Relaxed structures from a DFT study of MoHCp2 adsorbed on Mo(110)

They can include metastable forms and reference structures, such as a clean host or a free molecule. Learned potentials proposed many of the starting structures, and made any amorphous part.

A slab (C10H11Mo101), relaxed in rev-vdW-DF2 with the first 50 atoms held:
122
Lattice="13.6343 0 0 -4.5448 12.8545 0 0 0 25" pbc="T T F"
Mo 0 0 6
Mo 2.727 0 6
Mo 5.454 0 6
Mo 8.181 0 6
Mo 10.907 0 6
Mo -0.909 2.571 6
Mo 1.818 2.571 6
Mo 4.545 2.571 6
Mo 7.272 2.571 6
Mo 9.998 2.571 6
Mo -1.818 5.142 6
Mo 0.909 5.142 6
Mo 3.636 5.142 6
Mo 6.363 5.142 6
Mo 9.089 5.142 6
Mo -2.727 7.713 6
Mo 0 7.713 6
Mo 2.727 7.713 6
Mo 5.454 7.713 6
Mo 8.181 7.713 6
Mo -3.636 10.284 6
Mo -0.909 10.284 6
Mo 1.818 10.284 6
Mo 4.545 10.284 6
Mo 7.272 10.284 6
Mo 0.909 1.286 8.226
Mo 3.636 1.286 8.226
Mo 6.363 1.286 8.226
Mo 9.089 1.286 8.226
Mo 11.816 1.286 8.226
Mo 0 3.856 8.226
Mo 2.727 3.856 8.226
Mo 5.454 3.856 8.226
Mo 8.181 3.856 8.226
Mo 10.907 3.856 8.226
Mo -0.909 6.427 8.226
Mo 1.818 6.427 8.226
Mo 4.545 6.427 8.226
Mo 7.272 6.427 8.226
Mo 9.999 6.427 8.226
Mo -1.818 8.998 8.226
Mo 0.909 8.998 8.226
Mo 3.636 8.998 8.226
Mo 6.363 8.998 8.226
Mo 9.089 8.998 8.226
Mo -2.727 11.569 8.226
Mo 0 11.569 8.226
Mo 2.727 11.569 8.226
Mo 5.454 11.569 8.226
Mo 8.181 11.569 8.226
Mo 8.187 0.019 10.428
Mo 7.268 2.575 10.448
Mo 3.62 5.131 10.433
Mo -0.01 7.699 10.434
Mo 5.448 7.733 10.447
Mo 7.279 10.289 10.44
Mo 10.912 0.004 10.466
Mo -0.907 2.571 10.465
Mo 1.816 2.567 10.459
Mo 4.548 2.571 10.453
Mo 10.001 2.578 10.46
Mo 0.901 5.143 10.465
Mo 9.085 5.145 10.454
Mo 11.811 5.137 10.461
Mo 6.359 5.154 10.46
Mo -2.727 7.716 10.456
Mo 2.717 7.701 10.476
Mo 8.177 7.714 10.459
Mo -0.898 10.281 10.464
Mo 1.828 10.282 10.487
Mo 4.549 10.298 10.457
Mo 9.992 10.282 10.455
Mo -1.806 12.845 10.459
Mo 0.918 12.843 10.467
Mo 9.087 12.853 10.458
Mo 0.905 1.273 12.602
Mo 3.644 1.27 12.58
Mo 6.365 1.317 12.592
Mo 9.093 1.325 12.57
Mo 11.84 1.297 12.602
Mo 2.716 3.818 12.563
Mo 5.459 3.834 12.59
Mo -0.007 3.854 12.602
Mo 8.173 3.874 12.598
Mo 10.907 3.864 12.605
Mo 4.523 6.345 12.643
Mo -0.918 6.42 12.59
Mo 1.798 6.434 12.619
Mo 7.288 6.433 12.624
Mo 9.976 6.433 12.602
Mo -1.84 8.98 12.581
Mo 0.854 8.954 12.645
Mo 6.323 8.951 12.627
Mo 9.079 9.001 12.585
Mo -2.734 11.563 12.571
Mo 5.47 11.615 12.568
Mo 8.177 11.559 12.589
Mo 3.614 9.01 12.734
Mo 0.033 11.53 12.729
Mo 2.77 11.68 12.664
H 3.538 11.272 14.353
C 5.83 7.428 14.58
C 5.179 8.792 14.623
C 3.496 7.108 14.711
Mo 1.979 10.264 14.68
H -0.751 11.915 14.702
C 4.771 6.428 14.812
C 3.705 8.577 14.846
H 2.567 6.651 15.086
H 6.798 7.268 15.078
H 5.643 9.607 15.191
C 0.061 11.369 15.262
H 4.937 5.499 15.358
H -0.856 9.325 15.55
H 6.022 0.182 15.781
H 3.308 9.049 15.792
C -0.081 10.042 15.812
C 1.149 12.013 15.947
C 0.947 9.863 16.769
C 1.707 11.076 16.863
H 1.13 8.953 17.337
H 2.551 11.253 17.525

A slab (C10H11Mo101), relaxed in rev-vdW-DF2 with the first 50 atoms held:
122
Lattice="13.6343 0 0 -4.5448 12.8545 0 0 0 25" pbc="T T F"
Mo 0 0 6
Mo 2.727 0 6
Mo 5.454 0 6
Mo 8.181 0 6
Mo 10.907 0 6
Mo -0.909 2.571 6
Mo 1.818 2.571 6
Mo 4.545 2.571 6
Mo 7.272 2.571 6
Mo 9.998 2.571 6
Mo -1.818 5.142 6
Mo 0.909 5.142 6
Mo 3.636 5.142 6
Mo 6.363 5.142 6
Mo 9.089 5.142 6
Mo -2.727 7.713 6
Mo 0 7.713 6
Mo 2.727 7.713 6
Mo 5.454 7.713 6
Mo 8.181 7.713 6
Mo -3.636 10.284 6
Mo -0.909 10.284 6
Mo 1.818 10.284 6
Mo 4.545 10.284 6
Mo 7.272 10.284 6
Mo 0.909 1.286 8.226
Mo 3.636 1.286 8.226
Mo 6.363 1.286 8.226
Mo 9.089 1.286 8.226
Mo 11.816 1.286 8.226
Mo 0 3.856 8.226
Mo 2.727 3.856 8.226
Mo 5.454 3.856 8.226
Mo 8.181 3.856 8.226
Mo 10.907 3.856 8.226
Mo -0.909 6.427 8.226
Mo 1.818 6.427 8.226
Mo 4.545 6.427 8.226
Mo 7.272 6.427 8.226
Mo 9.999 6.427 8.226
Mo -1.818 8.998 8.226
Mo 0.909 8.998 8.226
Mo 3.636 8.998 8.226
Mo 6.363 8.998 8.226
Mo 9.089 8.998 8.226
Mo -2.727 11.569 8.226
Mo 0 11.569 8.226
Mo 2.727 11.569 8.226
Mo 5.454 11.569 8.226
Mo 8.181 11.569 8.226
Mo 5.463 0.022 10.418
Mo 1.829 2.589 10.432
Mo 0.906 5.144 10.448
Mo 10.891 7.691 10.416
Mo -0.914 10.285 10.447
Mo 7.263 10.274 10.435
Mo 2.724 0.011 10.47
Mo -0.9 2.558 10.467
Mo 4.543 2.576 10.472
Mo 7.274 2.574 10.458
Mo 10.012 2.56 10.462
Mo -1.815 5.139 10.454
Mo 6.361 5.141 10.465
Mo 9.088 5.137 10.46
Mo 3.636 5.154 10.462
Mo 0.002 7.716 10.46
Mo 2.705 7.73 10.474
Mo 5.445 7.71 10.463
Mo 8.171 7.71 10.468
Mo 1.815 10.282 10.461
Mo 4.548 10.286 10.451
Mo 9.985 10.267 10.453
Mo -4.531 12.847 10.49
Mo 6.381 12.849 10.467
Mo 3.638 12.851 10.456
Mo 3.652 1.312 12.602
Mo 6.375 1.301 12.572
Mo 9.097 1.283 12.574
Mo 10.915 3.84 12.583
Mo 0.004 3.888 12.591
Mo 2.733 3.9 12.572
Mo 5.465 3.868 12.603
Mo 8.187 3.855 12.604
Mo -0.9 6.41 12.578
Mo 4.547 6.441 12.6
Mo 7.26 6.409 12.607
Mo 9.99 6.405 12.567
Mo 1.792 6.461 12.604
Mo -1.807 8.962 12.574
Mo 3.603 9.014 12.604
Mo 6.349 8.999 12.585
Mo 9.059 8.976 12.583
Mo 5.45 11.55 12.581
Mo 0.027 11.576 12.571
Mo 2.747 11.57 12.573
Mo 11.863 1.245 12.719
Mo 0.949 1.393 12.656
Mo 8.161 11.518 12.668
Mo 0.843 9.045 12.757
Mo -2.744 11.512 12.75
H 1.719 1.057 14.351
C -0.9 9.376 14.678
C -2.313 9.85 14.671
C -0.038 10.589 14.682
C -0.94 11.768 14.675
Mo -4.29 12.787 14.696
H 11.116 1.55 14.754
C -2.349 11.322 14.872
H -3.094 9.24 15.135
H -0.62 12.704 15.146
C 11.925 1.004 15.305
H -0.641 8.517 15.303
H 0.87 10.618 15.29
H 6.518 11.782 15.499
H -2.855 11.699 15.81
C 7.276 12.505 15.79
H -0.324 2.674 15.876
C 12.999 1.641 16.011
C 8.309 12.308 16.742
C -0.053 0.685 16.888
H 8.506 11.382 17.278
H 0.784 0.86 17.559

A slab (C10H11Mo101), relaxed in rev-vdW-DF2 with the first 50 atoms held:
122
Lattice="13.6343 0 0 -4.5448 12.8545 0 0 0 25" pbc="T T F"
Mo 0 0 6
Mo 2.727 0 6
Mo 5.454 0 6
Mo 8.181 0 6
Mo 10.907 0 6
Mo -0.909 2.571 6
Mo 1.818 2.571 6
Mo 4.545 2.571 6
Mo 7.272 2.571 6
Mo 9.998 2.571 6
Mo -1.818 5.142 6
Mo 0.909 5.142 6
Mo 3.636 5.142 6
Mo 6.363 5.142 6
Mo 9.089 5.142 6
Mo -2.727 7.713 6
Mo 0 7.713 6
Mo 2.727 7.713 6
Mo 5.454 7.713 6
Mo 8.181 7.713 6
Mo -3.636 10.284 6
Mo -0.909 10.284 6
Mo 1.818 10.284 6
Mo 4.545 10.284 6
Mo 7.272 10.284 6
Mo 0.909 1.286 8.226
Mo 3.636 1.286 8.226
Mo 6.363 1.286 8.226
Mo 9.089 1.286 8.226
Mo 11.816 1.286 8.226
Mo 0 3.856 8.226
Mo 2.727 3.856 8.226
Mo 5.454 3.856 8.226
Mo 8.181 3.856 8.226
Mo 10.907 3.856 8.226
Mo -0.909 6.427 8.226
Mo 1.818 6.427 8.226
Mo 4.545 6.427 8.226
Mo 7.272 6.427 8.226
Mo 9.999 6.427 8.226
Mo -1.818 8.998 8.226
Mo 0.909 8.998 8.226
Mo 3.636 8.998 8.226
Mo 6.363 8.998 8.226
Mo 9.089 8.998 8.226
Mo -2.727 11.569 8.226
Mo 0 11.569 8.226
Mo 2.727 11.569 8.226
Mo 5.454 11.569 8.226
Mo 8.181 11.569 8.226
Mo 8.191 0.021 10.418
Mo 4.555 2.588 10.433
Mo 3.633 5.143 10.448
Mo -0.017 7.691 10.416
Mo 1.814 10.286 10.446
Mo 9.99 10.273 10.435
Mo 5.452 0.012 10.468
Mo -0.896 2.561 10.462
Mo 1.828 2.557 10.469
Mo 7.27 2.576 10.472
Mo 10.001 2.573 10.458
Mo 0.913 5.139 10.455
Mo 9.088 5.141 10.465
Mo 11.815 5.136 10.46
Mo 6.363 5.153 10.462
Mo 2.729 7.716 10.459
Mo 5.431 7.729 10.474
Mo 8.171 7.709 10.462
Mo 10.899 7.71 10.468
Mo -0.923 10.268 10.454
Mo 4.541 10.281 10.462
Mo 7.275 10.286 10.452
Mo -4.527 12.85 10.467
Mo -1.803 12.847 10.492
Mo 6.364 12.851 10.455
Mo 6.38 1.314 12.596
Mo 9.101 1.298 12.573
Mo 11.825 1.283 12.575
Mo 0.008 3.84 12.583
Mo 2.732 3.884 12.592
Mo 5.459 3.898 12.573
Mo 8.193 3.868 12.603
Mo 10.913 3.853 12.604
Mo -0.919 6.403 12.567
Mo 1.828 6.408 12.577
Mo 7.273 6.439 12.6
Mo 9.987 6.41 12.607
Mo 4.519 6.458 12.604
Mo -1.846 8.976 12.588
Mo 0.915 8.956 12.569
Mo 6.329 9.014 12.604
Mo 9.075 8.997 12.584
Mo 2.75 11.568 12.575
Mo 5.473 11.57 12.574
Mo 8.175 11.55 12.58
Mo 0.956 1.248 12.718
Mo 3.676 1.387 12.663
Mo -2.751 11.515 12.665
Mo -0.012 11.517 12.746
Mo 3.573 9.046 12.756
H 4.424 1.04 14.367
C 1.802 9.345 14.683
C 0.394 9.819 14.677
C 2.67 10.552 14.678
C 1.769 11.736 14.67
Mo -1.575 12.762 14.698
H 0.234 1.585 14.777
C 0.358 11.292 14.87
H -0.391 9.209 15.135
H 2.089 12.669 15.146
C 1.022 1.007 15.323
H 2.065 8.479 15.296
H 3.572 10.582 15.296
H 9.201 11.8 15.456
H -0.144 11.671 15.81
C -3.658 12.496 15.767
H 2.445 2.627 15.945
C 2.105 1.599 16.051
C -2.637 12.249 16.72
C 2.659 0.606 16.907
H -2.466 11.305 17.233
H 3.493 0.745 17.59

A slab (C10H11Mo101), relaxed in rev-vdW-DF2 with the first 50 atoms held:
122
Lattice="13.6343 0 0 -4.5448 12.8545 0 0 0 25" pbc="T T F"
Mo 0 0 6
Mo 2.727 0 6
Mo 5.454 0 6
Mo 8.181 0 6
Mo 10.907 0 6
Mo -0.909 2.571 6
Mo 1.818 2.571 6
Mo 4.545 2.571 6
Mo 7.272 2.571 6
Mo 9.998 2.571 6
Mo -1.818 5.142 6
Mo 0.909 5.142 6
Mo 3.636 5.142 6
Mo 6.363 5.142 6
Mo 9.089 5.142 6
Mo -2.727 7.713 6
Mo 0 7.713 6
Mo 2.727 7.713 6
Mo 5.454 7.713 6
Mo 8.181 7.713 6
Mo -3.636 10.284 6
Mo -0.909 10.284 6
Mo 1.818 10.284 6
Mo 4.545 10.284 6
Mo 7.272 10.284 6
Mo 0.909 1.286 8.226
Mo 3.636 1.286 8.226
Mo 6.363 1.286 8.226
Mo 9.089 1.286 8.226
Mo 11.816 1.286 8.226
Mo 0 3.856 8.226
Mo 2.727 3.856 8.226
Mo 5.454 3.856 8.226
Mo 8.181 3.856 8.226
Mo 10.907 3.856 8.226
Mo -0.909 6.427 8.226
Mo 1.818 6.427 8.226
Mo 4.545 6.427 8.226
Mo 7.272 6.427 8.226
Mo 9.999 6.427 8.226
Mo -1.818 8.998 8.226
Mo 0.909 8.998 8.226
Mo 3.636 8.998 8.226
Mo 6.363 8.998 8.226
Mo 9.089 8.998 8.226
Mo -2.727 11.569 8.226
Mo 0 11.569 8.226
Mo 2.727 11.569 8.226
Mo 5.454 11.569 8.226
Mo 8.181 11.569 8.226
Mo 2.731 -0.001 10.45
Mo 5.457 0 10.446
Mo 1.784 2.575 10.449
Mo 7.271 2.575 10.448
Mo 9.985 2.554 10.423
Mo 0.026 7.721 10.427
Mo 2.743 7.731 10.425
Mo 0.006 0.005 10.466
Mo 4.534 2.581 10.459
Mo 12.706 2.568 10.456
Mo -1.815 5.14 10.486
Mo 0.914 5.132 10.488
Mo 6.366 5.143 10.458
Mo 9.1 5.139 10.466
Mo 3.628 5.155 10.46
Mo -2.72 7.707 10.459
Mo 5.457 7.704 10.462
Mo 8.193 7.703 10.459
Mo -0.915 10.283 10.45
Mo 1.819 10.289 10.458
Mo 4.551 10.286 10.463
Mo 7.272 10.282 10.457
Mo 9.996 10.283 10.458
Mo 3.635 12.848 10.458
Mo 6.371 12.848 10.466
Mo 3.667 1.243 12.576
Mo 0.932 1.265 12.574
Mo 6.362 1.266 12.603
Mo 9.074 1.268 12.566
Mo 11.835 1.266 12.593
Mo 5.489 3.828 12.588
Mo 8.159 3.835 12.59
Mo 10.838 3.785 12.623
Mo 4.538 6.404 12.606
Mo 7.273 6.42 12.577
Mo -0.894 6.531 12.62
Mo 1.819 6.46 12.644
Mo -1.807 9.03 12.587
Mo 0.913 9.028 12.569
Mo 3.645 9.019 12.576
Mo 6.365 8.986 12.59
Mo 9.094 9.009 12.572
Mo -2.725 11.565 12.595
Mo 0.008 11.574 12.607
Mo 2.73 11.574 12.602
Mo 5.464 11.562 12.603
Mo 8.179 11.554 12.605
Mo 2.776 3.789 12.69
Mo 10.043 6.391 12.746
Mo 0.023 3.927 12.796
H 12.027 3.219 14.066
Mo 11.815 5.075 14.649
H 9.234 6.897 14.646
C 1.43 3.61 14.749
C 2.798 5.53 14.744
C 2.82 4.065 14.841
C 1.429 5.997 14.82
C 0.529 4.8 14.863
H 3.648 6.13 15.094
H 1.144 2.653 15.193
C 10.034 6.333 15.218
H 1.163 6.921 15.339
H 3.58 3.531 15.413
H 9.027 4.351 15.612
H -2.133 7.984 15.691
H -0.101 4.702 15.796
C 9.837 5.04 15.833
C 11.148 6.974 15.88
C 10.861 4.87 16.809
C -1.981 6.057 16.833
H 11.013 3.99 17.43
H -1.108 6.22 17.462
